Relaxed point defects in Ca3Si2O7 (Ima2)

Each is one defect in a periodic cell, named by the atoms that it adds and removes. Nearby atoms may have rearranged, and its site needn't be the most stable one. Unless it was free, the lattice is the bulk crystal's, which may come from another functional.

One interstitial Ca atom (Ca25O56Si16, charge +2), loosely relaxed in r2SCAN:
97
Lattice="0 -10.1686 0 0 0 -11.4356 10.985 -2.5421 -5.7178" pbc="T T T"
Ca 10.981 -5.075 -16.539
O 10.068 -11.782 -15.15
O 10.156 -6.622 -15.191
Ca 8.661 -10.177 -14.464
Ca 8.519 -5.133 -14.349
Si 10.948 -2.566 -14.225
Ca 5.493 -7.648 -13.706
Ca 5.523 -2.533 -13.707
O 10.054 -8.531 -13.248
O 10.044 -3.518 -13.217
O 3.532 -3.584 -13.062
O 3.51 -8.64 -13.018
O 7.487 -8.634 -13.015
O 7.47 -3.553 -12.963
O 8.881 -11.407 -12.375
O 2.113 -6.307 -12.376
Si 2.235 -7.914 -12.346
Si 8.768 -7.919 -12.306
O 8.855 -6.309 -12.341
Si 2.309 -2.846 -12.338
Si 8.776 -2.844 -12.287
O 2.105 -1.249 -12.339
O 5.48 -1.489 -11.653
O 5.512 -6.573 -11.648
Ca 10.973 -10.171 -11.455
Ca 10.977 -5.087 -11.356
Ca 3.722 -10.167 -11.147
Ca 7.291 -10.183 -11.137
Ca 3.755 -5.112 -11.146
Ca 7.289 -5.091 -11.063
O 1.954 -8.581 -10.89
O 8.996 -8.614 -10.865
O 2.108 -3.46 -10.825
O 9.005 -3.533 -10.843
O 5.488 -8.892 -10.149
Si 5.493 -7.268 -10.149
O 5.472 -3.792 -10.124
Si 5.504 -2.164 -10.148
O 10.074 -11.112 -9.482
O 0.826 -0.998 -9.465
O 6.804 -11.678 -9.396
O 4.186 -6.604 -9.403
O 6.772 -6.607 -9.36
O 0.9 -6.021 -9.438
O 10.032 -5.969 -9.36
O 4.226 -1.468 -9.381
Ca 8.677 -7.63 -8.782
Ca 8.694 -2.537 -8.79
Ca 2.306 -7.624 -8.745
Si 10.978 -10.17 -8.585
Ca 2.447 -2.503 -8.63
Si 0.024 -5.064 -8.516
Si 10.975 -5.089 -8.436
Ca 5.476 -10.156 -7.989
Ca 5.446 -5.103 -7.992
O 0.91 -9.266 -7.516
O 10.049 -9.261 -7.53
O 0.925 -4.117 -7.501
O 10.078 -4.147 -7.357
O 3.479 -9.171 -7.298
O 7.459 -9.165 -7.3
O 7.434 -4.049 -7.347
O 3.5 -4.081 -7.244
O 8.858 -11.492 -6.653
O 2.088 -6.396 -6.656
Si 2.2 -9.883 -6.582
Si 8.737 -9.885 -6.626
O 8.853 -6.39 -6.632
Si 2.192 -4.791 -6.571
Si 8.655 -4.793 -6.622
O 2.107 -1.324 -6.622
O 5.454 -11.231 -5.931
O 5.488 -6.144 -5.937
Ca 10.922 -12.279 -5.737
Ca 3.677 -7.62 -5.416
Ca 7.243 -7.637 -5.434
Ca 7.21 -2.525 -5.431
Ca 3.677 -2.541 -5.345
O 9.016 -9.215 -5.171
O 1.981 -9.191 -5.139
O 8.854 -4.182 -5.108
O 1.962 -4.102 -5.127
Si 5.475 -10.538 -4.431
O 5.48 -8.913 -4.431
Si 5.465 -5.471 -4.431
O 5.496 -3.843 -4.403
O 0.893 -6.687 -3.768
O 6.783 -11.2 -3.686
O 6.741 -6.17 -3.664
O 4.165 -6.125 -3.678
O 0.935 -1.666 -3.64
O 4.199 -1.03 -3.639
Ca 2.292 -10.178 -3.059
Ca 2.276 -5.097 -3.073
O 0.923 -8.538 -1.814
O 0.887 -3.491 -1.64
Ca 0.047 -5.496 -0.024

One interstitial Ca atom (Ca25O56Si16, charge +1, atomic moments summing to 0.4 μB), loosely relaxed in r2SCAN:
97
Lattice="0 -10.1686 0 0 0 -11.4356 10.985 -2.5421 -5.7178" pbc="T T T"
Ca 10.975 -5.086 -16.623
O 10.15 -6.596 -15.153
O 10.016 -11.827 -15.088
Ca 8.66 -10.173 -14.466
Ca 8.531 -5.125 -14.366
Si 10.944 -2.601 -14.206
Ca 5.49 -7.644 -13.705
Ca 5.531 -2.529 -13.709
O 10.054 -8.523 -13.235
O 10.053 -3.538 -13.17
O 3.567 -3.603 -13.079
O 3.523 -8.643 -13.028
O 7.482 -8.638 -13.01
O 7.473 -3.552 -12.964
O 8.879 -11.41 -12.357
O 2.171 -6.31 -12.392
Si 2.349 -2.835 -12.368
O 2.183 -1.239 -12.397
Si 2.244 -7.92 -12.343
Si 8.762 -7.917 -12.302
O 8.839 -6.308 -12.34
Si 8.774 -2.847 -12.273
O 5.514 -6.575 -11.646
O 5.501 -1.499 -11.65
Ca 10.976 -10.171 -11.457
Ca 0.068 -5.668 -11.405
Ca 10.976 -5.087 -11.364
Ca 3.741 -10.174 -11.164
Ca 7.301 -10.186 -11.122
Ca 3.75 -5.108 -11.146
Ca 7.283 -5.093 -11.067
O 2.045 -8.597 -10.876
O 8.988 -8.613 -10.863
O 8.981 -3.536 -10.825
O 2.155 -3.42 -10.848
O 5.501 -8.894 -10.146
Si 5.495 -7.269 -10.148
O 5.475 -3.796 -10.119
Si 5.51 -2.168 -10.142
O 10.086 -11.121 -9.495
O 6.807 -11.678 -9.391
O 4.191 -6.604 -9.399
O 6.77 -6.6 -9.362
O 0.951 -5.977 -9.37
O 10.072 -6.01 -9.388
O 4.234 -1.471 -9.376
O 0.819 -1.034 -9.436
Ca 8.679 -7.628 -8.778
Ca 8.703 -2.529 -8.777
Ca 2.308 -7.629 -8.748
Si 10.977 -10.172 -8.588
Ca 2.434 -2.509 -8.649
Si 10.975 -5.088 -8.461
Si 0.024 -5.032 -8.489
Ca 5.48 -10.158 -7.986
Ca 5.437 -5.104 -7.992
O 10.013 -9.262 -7.569
O 0.912 -9.278 -7.515
O 0.914 -4.097 -7.45
O 10.038 -4.176 -7.399
O 7.401 -4.03 -7.363
O 3.485 -9.165 -7.293
O 7.446 -9.16 -7.309
O 3.495 -4.082 -7.247
O 8.8 -11.492 -6.671
O 8.784 -6.396 -6.681
Si 8.617 -4.801 -6.65
Si 2.206 -9.885 -6.584
Si 8.726 -9.882 -6.623
O 2.09 -6.392 -6.638
Si 2.195 -4.787 -6.553
O 2.127 -1.326 -6.621
O 5.455 -11.228 -5.927
O 5.468 -6.133 -5.932
Ca 10.903 -12.13 -5.687
Ca 3.668 -7.617 -5.403
Ca 7.227 -7.628 -5.447
Ca 7.219 -2.526 -5.427
Ca 3.686 -2.54 -5.35
O 8.924 -9.202 -5.157
O 1.983 -9.188 -5.144
O 8.808 -4.217 -5.129
O 1.99 -4.096 -5.107
Si 5.474 -10.533 -4.429
O 5.469 -8.909 -4.428
Si 5.458 -5.465 -4.424
O 5.494 -3.838 -4.399
O 0.883 -6.68 -3.777
O 6.777 -11.199 -3.681
O 6.734 -6.164 -3.658
O 4.162 -6.125 -3.672
O 0.891 -1.621 -3.67
O 4.198 -1.033 -3.644
Ca 2.29 -10.175 -3.06
Ca 2.267 -5.104 -3.059
O 0.956 -8.54 -1.852
O 0.93 -3.459 -1.684

One interstitial Si atom (Ca24O56Si17, charge +4), loosely relaxed in r2SCAN:
97
Lattice="0 -10.1686 0 0 0 -11.4356 10.985 -2.5421 -5.7178" pbc="T T T"
Si 10.977 -5.079 -15.908
O 10.019 -11.961 -15.269
O 10.307 -6.298 -15.051
Ca 8.666 -10.21 -14.533
Ca 8.35 -5.09 -14.236
Si 10.848 -2.625 -14.218
Ca 5.505 -7.66 -13.728
Ca 5.454 -2.518 -13.677
O 10.046 -8.453 -13.395
O 9.967 -3.541 -13.187
O 7.5 -8.658 -13.072
O 3.497 -8.595 -13.048
O 7.405 -3.517 -12.918
O 3.374 -3.455 -12.693
O 8.913 -11.389 -12.431
Si 8.765 -7.917 -12.382
O 2.095 -6.29 -12.354
O 8.827 -6.303 -12.402
Si 1.998 -2.698 -12.414
O 1.931 -1.105 -12.397
Si 2.216 -7.903 -12.348
Si 8.716 -2.805 -12.254
O 5.554 -1.47 -11.67
O 5.568 -6.558 -11.643
Ca 10.979 -10.168 -11.475
Ca 10.974 -5.078 -11.523
Ca 3.785 -10.135 -11.263
Ca 3.818 -5.147 -11.176
Ca 7.326 -10.174 -11.135
O 9.059 -8.62 -10.962
Ca 7.345 -5.107 -10.984
O 1.944 -8.613 -10.906
O 1.277 -3.209 -10.936
O 8.955 -3.469 -10.811
O 5.516 -8.887 -10.171
Si 5.508 -2.153 -10.174
Si 5.526 -7.265 -10.144
O 5.462 -3.783 -10.096
O 9.996 -5.97 -9.604
O 10.061 -11.096 -9.51
O 0.96 -5.821 -9.547
O 4.185 -1.444 -9.489
O 6.767 -11.676 -9.354
O 4.216 -6.59 -9.409
O 6.802 -6.627 -9.322
O 0.67 -1.315 -9.341
Ca 8.739 -7.68 -8.87
Ca 2.31 -7.582 -8.814
Ca 8.677 -2.489 -8.764
Si 10.978 -5.082 -8.729
Si 10.98 -10.166 -8.612
Si 0.123 -4.995 -8.497
Ca 2.618 -2.529 -8.52
Ca 5.47 -10.129 -8.013
Ca 5.523 -5.11 -7.96
O 0.922 -9.337 -7.673
O 10.078 -4.144 -7.679
O 10.056 -9.263 -7.558
O 1.002 -4.08 -7.463
O 3.472 -9.135 -7.353
O 7.478 -9.197 -7.332
O 3.563 -4.107 -7.207
O 7.598 -4.168 -6.977
Si 2.205 -9.875 -6.664
O 9.045 -6.515 -6.677
O 2.059 -6.405 -6.712
Si 8.975 -4.922 -6.696
O 2.145 -1.321 -6.685
O 8.88 -11.5 -6.636
Si 8.76 -9.887 -6.631
Si 2.255 -4.82 -6.536
O 5.416 -6.15 -5.951
Ca 10.975 -12.401 -5.882
O 5.414 -11.234 -5.923
Ca 10.982 -7.927 -5.878
Ca 7.188 -7.652 -5.554
Ca 7.168 -2.48 -5.452
Ca 3.648 -7.613 -5.415
Ca 3.631 -2.516 -5.271
O 1.918 -9.172 -5.243
O 9.028 -9.176 -5.188
O 9.693 -4.405 -5.218
O 2.028 -4.155 -5.092
O 5.459 -8.901 -4.455
Si 5.466 -5.469 -4.453
Si 5.446 -10.523 -4.425
O 5.514 -3.839 -4.38
O 0.973 -1.651 -3.886
O 0.914 -6.694 -3.792
O 6.79 -6.183 -3.776
O 6.754 -11.2 -3.69
O 4.208 -6.117 -3.633
O 4.172 -0.999 -3.605
Ca 2.235 -10.114 -3.151
Ca 2.302 -5.132 -3.047
O 0.896 -3.477 -1.962
O 0.923 -8.525 -1.842

One interstitial Si atom (Ca24O56Si17, charge +3, atomic moments summing to 0.6 μB), loosely relaxed in r2SCAN:
97
Lattice="0 -10.1686 0 0 0 -11.4356 10.985 -2.5421 -5.7178" pbc="T T T"
Si 10.98 -5.082 -16.161
O 10.019 -11.921 -15.269
O 10.361 -6.31 -15.174
Ca 8.683 -10.191 -14.525
Ca 8.432 -5.095 -14.308
Si 10.855 -2.65 -14.274
Ca 5.492 -7.647 -13.723
Ca 5.452 -2.526 -13.682
O 10.025 -8.414 -13.437
O 10 -3.536 -13.192
O 3.491 -8.599 -13.058
O 7.489 -8.641 -13.053
O 7.435 -3.511 -12.97
O 3.437 -3.506 -12.776
O 8.923 -11.388 -12.421
Si 2.205 -7.911 -12.353
Si 8.771 -7.895 -12.39
O 2.079 -6.3 -12.36
O 8.822 -6.282 -12.398
O 2.039 -1.141 -12.391
Si 8.74 -2.813 -12.276
Si 2.096 -2.741 -12.326
O 5.549 -1.465 -11.668
O 5.491 -6.537 -11.65
Ca 10.979 -10.166 -11.467
Ca 10.979 -5.082 -11.439
Ca 3.788 -10.128 -11.253
Ca 7.339 -10.172 -11.135
Ca 3.714 -5.118 -11.107
Ca 7.278 -5.075 -11.061
O 9.078 -8.603 -10.972
O 1.955 -8.623 -10.909
O 8.943 -3.485 -10.828
O 1.64 -3.267 -10.77
O 5.524 -8.874 -10.179
Si 5.502 -7.25 -10.155
Si 5.504 -2.143 -10.167
O 5.444 -3.772 -10.106
O 0.957 -5.869 -9.551
O 10.043 -11.081 -9.503
O 10.036 -5.983 -9.498
O 4.195 -1.431 -9.464
O 0.613 -1.313 -9.455
O 6.781 -11.674 -9.367
O 4.204 -6.6 -9.383
O 6.791 -6.594 -9.372
Ca 8.71 -7.65 -8.858
Ca 2.292 -7.599 -8.807
Ca 8.679 -2.518 -8.76
Si 10.979 -10.166 -8.605
Si 10.978 -5.081 -8.591
Si 0.119 -4.972 -8.556
Ca 2.542 -2.527 -8.591
Ca 5.482 -10.144 -8.006
Ca 5.523 -5.095 -7.965
O 0.95 -9.376 -7.72
O 10.062 -9.245 -7.558
O 10.062 -4.137 -7.553
O 0.974 -4.086 -7.474
O 7.483 -9.192 -7.338
O 3.485 -9.149 -7.335
O 3.54 -4.11 -7.253
O 7.536 -4.116 -7.058
Si 2.203 -9.895 -6.672
O 8.935 -6.48 -6.671
O 2.051 -6.401 -6.703
O 2.153 -1.339 -6.681
O 8.896 -11.489 -6.642
Si 8.768 -9.878 -6.634
Si 8.877 -4.881 -6.607
Si 2.234 -4.808 -6.558
O 5.425 -6.157 -5.95
Ca 10.983 -12.454 -5.881
O 5.486 -11.253 -5.931
Ca 10.977 -7.879 -5.881
Ca 7.185 -7.662 -5.533
Ca 3.633 -7.618 -5.416
Ca 7.262 -2.506 -5.39
O 1.895 -9.187 -5.254
Ca 3.695 -2.547 -5.345
O 9.019 -9.166 -5.19
O 9.335 -4.355 -5.051
O 2.031 -4.136 -5.11
O 5.449 -8.915 -4.461
Si 5.47 -5.478 -4.45
Si 5.472 -10.539 -4.437
O 5.53 -3.849 -4.39
O 0.928 -6.708 -3.785
O 0.935 -1.636 -3.781
O 6.77 -11.19 -3.667
O 6.778 -6.19 -3.745
O 4.182 -1.029 -3.655
O 4.193 -6.115 -3.649
Ca 2.264 -10.141 -3.141
Ca 2.294 -5.103 -3.043
O 0.911 -8.545 -1.84
O 0.911 -3.484 -1.837

O in place of one Ca atom (Ca23O57Si16, charge +2, atomic moments summing to 1.7 μB), loosely relaxed in r2SCAN:
96
Lattice="0 -10.1686 0 0 0 -11.4356 10.985 -2.5421 -5.7178" pbc="T T T"
O 10.969 -2.565 -16.235
O 10.125 -12.002 -15.247
O 10.068 -6.703 -15.224
Ca 8.621 -10.133 -14.555
Ca 8.647 -5.157 -14.476
Ca 5.5 -7.629 -13.756
Ca 5.468 -2.56 -13.755
O 10.078 -8.579 -13.278
O 10.105 -3.594 -13.182
O 7.504 -8.66 -13.066
O 3.5 -8.584 -13.052
O 7.495 -3.567 -13.077
O 3.55 -3.68 -13.049
O 8.994 -11.457 -12.582
O 2.423 -1.291 -12.488
Si 2.188 -7.881 -12.363
Si 8.789 -7.937 -12.361
O 2.078 -6.274 -12.422
O 8.867 -6.329 -12.384
Si 2.301 -2.878 -12.369
Si 8.753 -2.868 -12.339
O 5.514 -6.604 -11.687
O 5.575 -1.515 -11.682
Ca 10.961 -5.184 -11.421
Ca 3.791 -10.157 -11.219
Ca 3.709 -5.156 -11.179
Ca 7.269 -5.091 -11.156
Ca 7.364 -10.227 -11.147
O 9.016 -8.636 -10.919
O 2.208 -8.491 -10.859
O 2.056 -3.507 -10.897
O 8.918 -3.478 -10.867
O 5.585 -8.912 -10.187
Si 5.552 -7.288 -10.186
O 5.469 -3.817 -10.16
Si 5.514 -2.192 -10.175
O 0.875 -0.742 -9.554
O 10.065 -11.07 -9.493
O 0.928 -5.995 -9.507
O 10.124 -6.039 -9.462
O 6.804 -11.711 -9.399
O 4.262 -6.629 -9.412
O 6.827 -6.589 -9.434
O 4.215 -1.494 -9.445
Ca 8.725 -7.627 -8.817
Ca 2.341 -7.546 -8.772
Ca 2.371 -2.607 -8.845
Ca 8.758 -2.531 -8.737
Si 0.001 -5.083 -8.586
Si 10.965 -10.166 -8.53
Si 0.028 -0.021 -8.292
Ca 5.523 -10.148 -8.036
Ca 5.489 -5.088 -8.037
O 10.035 -9.247 -7.499
O 0.885 -9.102 -7.481
O 10.063 -4.177 -7.518
O 0.904 -4.135 -7.55
O 3.495 -9.139 -7.371
O 7.446 -9.041 -7.328
O 3.481 -4.058 -7.35
O 7.493 -4.133 -7.332
O 1.954 -1.232 -6.918
O 8.581 -11.426 -6.76
O 2.117 -6.384 -6.661
O 8.918 -6.441 -6.693
Si 2.234 -9.83 -6.637
Si 8.695 -9.837 -6.64
Si 2.196 -4.776 -6.637
Si 8.805 -4.834 -6.643
O 5.408 -11.198 -5.972
O 5.481 -6.112 -5.971
Ca 0.015 -7.533 -5.707
Ca 7.282 -7.563 -5.457
Ca 7.191 -2.549 -5.511
Ca 3.726 -7.621 -5.446
Ca 3.625 -2.485 -5.44
O 2.075 -9.24 -5.159
O 8.934 -9.209 -5.165
O 1.974 -4.07 -5.199
O 8.778 -4.218 -5.136
Si 5.472 -10.524 -4.464
Si 5.437 -5.425 -4.473
O 5.398 -3.801 -4.478
O 5.516 -8.899 -4.445
O 0.906 -1.627 -3.779
O 6.771 -11.222 -3.732
O 0.852 -6.664 -3.749
O 4.165 -6.129 -3.719
O 6.731 -6.077 -3.695
O 4.183 -1.009 -3.688
Ca 2.269 -5.086 -3.106
Ca 2.238 -10.182 -3.025
Si 0.019 -2.541 -2.814
O 0.937 -8.532 -1.818
O 0.963 -3.463 -1.797
Ca 0.004 -5.083 -0.054

O in place of one Ca atom (Ca23O57Si16, charge -2), loosely relaxed in r2SCAN:
96
Lattice="0 -10.1686 0 0 0 -11.4356 10.985 -2.5421 -5.7178" pbc="T T T"
O 9.687 -12.294 -15.507
O 10.066 -6.75 -15.22
O 10.621 -11.119 -15.081
Ca 8.634 -10.19 -14.548
Ca 8.689 -5.123 -14.514
Ca 5.472 -7.654 -13.748
Ca 5.452 -2.558 -13.738
O 10.126 -3.45 -13.354
O 10.098 -8.592 -13.268
O 7.501 -8.652 -13.099
O 3.498 -8.605 -13.142
O 3.55 -3.726 -13.054
O 7.51 -3.557 -13.086
O 8.87 -11.408 -12.46
O 2.084 -6.264 -12.48
O 2.408 -1.328 -12.543
Si 8.789 -7.953 -12.376
Si 2.239 -7.88 -12.388
O 8.863 -6.345 -12.417
Si 2.302 -2.902 -12.386
Si 8.829 -2.853 -12.422
O 5.466 -6.607 -11.673
O 5.461 -1.506 -11.688
Ca 7.256 -10.213 -11.207
Ca 7.284 -5.096 -11.204
Ca 3.516 -10.235 -11.051
Ca 3.641 -5.187 -11.115
O 9.041 -3.546 -10.97
O 8.964 -8.652 -10.931
O 2.283 -8.379 -10.873
O 2.055 -3.514 -10.904
O 5.521 -8.914 -10.158
Si 5.507 -7.288 -10.167
O 5.495 -3.835 -10.207
Si 5.504 -2.205 -10.199
O 6.823 -11.722 -9.477
O 10.104 -11.119 -9.493
O 6.822 -6.595 -9.467
O 10.148 -6.05 -9.514
O 1.007 -5.939 -9.487
O 4.24 -1.569 -9.373
O 1.204 -0.717 -9.44
O 4.251 -6.628 -9.34
Ca 8.725 -7.621 -8.854
Ca 2.281 -7.654 -8.779
Ca 8.75 -2.566 -8.784
Ca 2.276 -2.515 -8.806
Si 0.07 -10.084 -8.689
Si 0.023 -5.09 -8.57
Si 10.983 -10.178 -8.549
Ca 5.538 -10.203 -8.028
Ca 5.516 -5.085 -8.039
O 10.026 -9.244 -7.539
O 10.049 -4.214 -7.538
O 0.896 -4.128 -7.518
O 0.899 -9.246 -7.411
O 7.434 -9.013 -7.375
O 3.496 -4.095 -7.363
O 7.5 -4.127 -7.408
O 3.508 -9.214 -7.332
O 8.553 -11.415 -6.876
O 8.908 -6.468 -6.755
Si 8.672 -9.844 -6.694
O 2.114 -6.396 -6.677
Si 8.767 -4.852 -6.663
Si 2.211 -9.9 -6.598
Si 2.209 -4.788 -6.639
O 2.127 -1.345 -6.629
O 5.513 -11.243 -5.972
O 5.524 -6.132 -5.966
Ca 0.007 -7.667 -5.738
Ca 0.042 -2.494 -5.73
Ca 3.731 -7.643 -5.483
Ca 7.32 -7.573 -5.451
Ca 3.738 -2.546 -5.47
Ca 7.407 -2.529 -5.418
O 8.892 -9.237 -5.206
O 2.033 -4.094 -5.191
O 2.073 -9.198 -5.139
O 8.745 -4.336 -5.148
Si 5.484 -10.557 -4.476
O 5.514 -8.927 -4.476
Si 5.491 -5.463 -4.456
O 5.485 -3.839 -4.441
O 0.832 -6.662 -3.788
O 0.898 -1.616 -3.756
O 6.749 -11.223 -3.675
O 4.181 -6.147 -3.744
O 6.75 -6.143 -3.651
O 4.181 -1.046 -3.734
Ca 2.282 -5.118 -3.121
Ca 2.269 -10.187 -3.024
Si 0.013 -2.561 -2.827
O 0.948 -8.517 -1.821
O 0.958 -3.503 -1.818
Ca 0.016 -5.107 -0.057

O in place of one Ca atom (Ca23O57Si16, charge -4), loosely relaxed in r2SCAN:
96
Lattice="0 -10.1686 0 0 0 -11.4356 10.985 -2.5421 -5.7178" pbc="T T T"
O 10.045 -11.805 -15.226
O 10.115 -6.716 -15.194
Ca 8.694 -5.121 -14.565
Ca 8.651 -10.186 -14.524
Si 10.965 -2.547 -14.304
Si 10.982 -7.649 -14.233
Ca 5.418 -7.629 -13.837
Ca 5.489 -2.62 -13.772
O 10.036 -3.479 -13.27
O 7.473 -8.601 -13.204
O 10.059 -8.56 -13.194
O 3.491 -3.573 -13.103
O 7.455 -3.673 -13.038
O 3.512 -8.673 -12.876
O 8.671 -11.438 -12.509
O 8.899 -6.287 -12.488
Si 8.71 -7.894 -12.41
Si 2.202 -2.878 -12.399
Si 8.709 -2.86 -12.39
O 2.11 -1.274 -12.354
O 2.105 -6.351 -12.292
Si 2.165 -7.978 -12.239
O 5.639 -6.611 -11.676
O 5.482 -1.524 -11.716
Ca 0.037 -5.144 -11.434
Ca 7.239 -10.159 -11.259
Ca 3.803 -5.141 -11.308
Ca 3.658 -10.212 -11.083
Ca 7.46 -5.191 -11.031
O 2.018 -3.612 -10.956
O 8.637 -8.456 -10.921
O 8.992 -3.462 -10.917
O 2.06 -8.623 -10.742
O 5.503 -8.912 -10.165
Si 5.567 -7.284 -10.169
O 5.587 -3.855 -10.241
Si 5.548 -2.23 -10.231
O 6.837 -11.702 -9.486
O 4.248 -6.574 -9.481
O 9.975 -5.778 -9.543
O 0.855 -0.986 -9.492
O 10.258 -11.058 -9.424
O 0.887 -6.051 -9.436
O 4.256 -1.638 -9.428
O 6.823 -6.656 -9.324
Ca 2.289 -2.593 -8.873
Ca 8.975 -7.704 -8.831
Ca 8.819 -2.432 -8.829
Ca 2.38 -7.589 -8.732
Ca 5.562 -10.208 -8.056
Ca 5.502 -5.115 -8.025
O 3.47 -9.444 -7.761
O 0.912 -9.255 -7.576
O 0.917 -4.115 -7.531
O 10.132 -4.092 -7.517
O 7.552 -9.207 -7.39
O 3.511 -4.061 -7.367
O 7.539 -4.076 -7.429
O 10.165 -9.288 -7.301
Si 2.281 -9.986 -6.825
O 2.075 -1.435 -6.816
O 8.816 -11.514 -6.658
O 2.085 -6.353 -6.742
O 8.921 -6.39 -6.709
Si 8.804 -4.788 -6.682
Si 8.802 -9.899 -6.588
Si 2.237 -4.773 -6.645
O 5.473 -11.207 -5.954
O 5.54 -6.028 -5.996
Ca 0.049 -2.481 -5.78
Ca 10.969 -2.56 -5.748
Ca 7.164 -7.63 -5.564
Ca 0.632 -7.634 -5.493
Ca 7.253 -2.569 -5.507
O 2.188 -9.379 -5.37
Ca 3.649 -2.478 -5.38
O 2.036 -4.092 -5.19
O 8.958 -4.11 -5.216
O 8.856 -9.206 -5.124
Si 5.501 -5.43 -4.483
O 5.517 -3.78 -4.5
Si 5.539 -10.564 -4.422
O 5.711 -8.975 -4.334
O 6.837 -6.116 -3.785
O 0.988 -1.569 -3.78
O 6.805 -11.351 -3.71
O 0.055 -6.012 -3.684
O 4.223 -1.007 -3.652
O 4.312 -5.943 -3.525
O 1.771 -7.611 -3.42
Ca 2.309 -9.886 -3.185
Ca 2.207 -5.347 -3.189
Si 0.03 -2.472 -2.883
Si 0.19 -7.475 -2.835
O 0.898 -3.488 -1.881
O 0.788 -8.611 -1.513

O in place of one Ca atom (Ca23O57Si16, charge +1, atomic moments summing to 0.9 μB), loosely relaxed in r2SCAN:
96
Lattice="0 -10.1686 0 0 0 -11.4356 10.985 -2.5421 -5.7178" pbc="T T T"
O 10.976 -2.558 -16.234
O 10.125 -12 -15.242
O 10.066 -6.705 -15.216
Ca 8.615 -10.132 -14.562
Ca 8.64 -5.155 -14.488
Ca 5.487 -7.632 -13.755
Ca 5.462 -2.55 -13.751
O 10.079 -8.579 -13.271
O 10.107 -3.593 -13.179
O 7.503 -8.658 -13.074
O 3.498 -8.59 -13.077
O 3.545 -3.675 -13.055
O 7.497 -3.568 -13.083
O 8.995 -11.459 -12.585
O 2.4 -1.288 -12.478
Si 2.198 -7.895 -12.357
Si 8.784 -7.939 -12.359
O 2.082 -6.284 -12.417
O 8.867 -6.33 -12.384
Si 2.299 -2.873 -12.365
Si 8.75 -2.869 -12.339
O 5.516 -6.597 -11.691
O 5.582 -1.508 -11.693
Ca 10.961 -5.183 -11.412
Ca 3.781 -10.158 -11.24
Ca 3.707 -5.149 -11.191
Ca 7.269 -5.089 -11.155
Ca 7.356 -10.229 -11.145
O 9.009 -8.635 -10.917
O 2.055 -3.514 -10.894
O 8.916 -3.476 -10.867
O 2.218 -8.488 -10.847
O 5.581 -8.905 -10.188
Si 5.547 -7.281 -10.189
O 5.472 -3.808 -10.169
Si 5.517 -2.18 -10.186
O 10.072 -11.071 -9.49
O 0.927 -5.994 -9.498
O 10.122 -6.039 -9.459
O 4.213 -1.49 -9.455
O 0.878 -0.738 -9.547
O 6.804 -11.701 -9.403
O 4.262 -6.616 -9.411
O 6.827 -6.586 -9.439
Ca 2.379 -2.602 -8.856
Ca 8.72 -7.625 -8.809
Ca 2.346 -7.548 -8.781
Ca 8.748 -2.523 -8.726
Si 0 -5.082 -8.581
Si 10.973 -10.169 -8.523
Si 0.026 -0.019 -8.292
Ca 5.53 -10.16 -8.038
Ca 5.5 -5.083 -8.038
O 10.036 -9.243 -7.499
O 0.883 -9.102 -7.475
O 10.063 -4.176 -7.513
O 0.903 -4.132 -7.546
O 3.495 -9.138 -7.373
O 3.482 -4.056 -7.353
O 7.493 -4.129 -7.357
O 7.45 -9.045 -7.33
O 1.955 -1.231 -6.918
O 8.601 -11.429 -6.75
O 2.117 -6.381 -6.661
O 8.914 -6.433 -6.693
Si 2.236 -9.829 -6.635
Si 8.697 -9.844 -6.637
Si 2.199 -4.773 -6.637
Si 8.794 -4.823 -6.638
O 5.404 -11.205 -5.979
O 5.477 -6.118 -5.974
Ca 0.014 -7.527 -5.693
Ca 7.286 -7.568 -5.465
Ca 7.202 -2.555 -5.527
Ca 3.722 -7.623 -5.44
Ca 3.631 -2.483 -5.431
O 2.076 -9.245 -5.156
O 8.935 -9.203 -5.164
O 1.977 -4.07 -5.197
O 8.769 -4.223 -5.128
Si 5.47 -10.533 -4.472
O 5.514 -8.906 -4.453
Si 5.442 -5.431 -4.474
O 5.402 -3.806 -4.478
O 0.906 -1.632 -3.778
O 6.774 -11.225 -3.742
O 0.86 -6.67 -3.744
O 4.164 -6.129 -3.725
O 6.729 -6.091 -3.693
O 4.184 -1.016 -3.69
Ca 2.271 -5.093 -3.094
Ca 2.243 -10.19 -3.01
Si 0.016 -2.54 -2.808
O 0.93 -8.538 -1.801
O 0.959 -3.469 -1.793
Ca 0.005 -5.083 -0.052
